Orthorhombic NbCoMo4 from first principles

This crystal was derived from NbWMo4 (Cmmm; itself a constructed crystal) by replacing W by Co.

Our DFT code relaxed the cell in r2SCAN, with our DFT code's soft PAW datasets, plane waves to 500 eV, Gaussian smearing of 0.1 eV. That geometry also served for TM (VASP). A copy was also relaxed with PBEsol (our DFT code) and the machine-learned potential SevenNet-l3i5.

Computing times, on virtual CPUs of a shared Intel Xeon server
Method | k-points | One run
r2SCAN (our DFT code) | 10×10×9 | 2.5 min on 2 CPUs
PBEsol (our DFT code) | 10×10×9 | 96 s on 2 CPUs
TM (VASP) | 10×10×9 | not given
r2SCAN+rVV10 (our DFT code) | 10×10×9 | 70 s on 4 CPUs
SevenNet-l3i5 | n/a | under 1 s on 1 CPU
PBEsol+DMFT (w2dynamics) | 8×8×8 | not given
One run is the wall time to compute the 6-atom cell from scratch, at fixed geometry with those k-points, plus any analysis of its bands, orbitals and charges, which differs between methods. DMFT's k-points and times are for primitive cells, which can have fewer atoms, and one run covers its bands and all the iterations of its loop.

r2SCAN tends to overstate a metal's moments. TM is Tao and Mo's meta-GGA, which comes from an expansion of the density matrix. The density of states is a broadened average over interpolated bands, and can be 20% or more from the value at the Fermi level itself. Bulk NbCoMo4 was computed with parallel spins. At its relaxed geometry under PBEsol, the lower of two antiparallel starts ends within 15 meV per magnetic atom, so the true order is left open. That test may not hold for r2SCAN, which finds much larger moments.

The crystal is orthorhombic (Cmmm). Its primitive cell in fractional coordinates:
a, b, c = 5.184, 5.184, 4.422 Å; α, β, γ = 90°, 90°, 129.07°
Nb 0 0 0
Mo 0.6686 0.3314 0
Mo 0.3314 0.6686 0
Mo 0.8295 0.1705 0.5
Mo 0.1705 0.8295 0.5
Co 0.5 0.5 0.5

At 0 K, r2SCAN finds no imaginary vibration at the zone centre. In r2SCAN it is unstable against its elements.

Property | r2SCAN | PBEsol | SevenNet-l3i5 | TM
Formation energy (eV/atom) | 0.115 | 0.121 | −0.001 | n/a
Spin moment per atom (μB) | 0.39 | 0.29 | n/a | 0.33
Volume per atom (Å³) | 15.38 | 14.95 | 15.63 | n/a
Bulk modulus (GPa) | n/a | 240 | 241 | n/a
Density of states at E_F (states/eV per atom) | 0.82 | 1.04 | n/a | 0.93
Shear modulus (GPa) | n/a | 92 | 51 | n/a
Debye temperature from elasticity (K) | n/a | 412 | 314 | n/a
Highest phonon at Γ (cm⁻¹) | 251 | 251 | 228 | n/a

It has no band gap in r2SCAN, and the states at the Fermi level are mainly Mo d. Dynamical mean-field theory (PBEsol+DMFT in w2dynamics; U = 7.3 eV and J = 0.88 eV on Co d; U = 3.2 eV and J = 0.53 eV on Mo d; U = 3 eV and J = 0.48 eV on Nb d) describes the paramagnet at 600 K. Such results depend on U and J. The paramagnet is a metal whose quasiparticles are damped, so its mass enhancement is rough. It has a mass enhancement of 1.8 and unscreened d moments of up to 0.9 μB.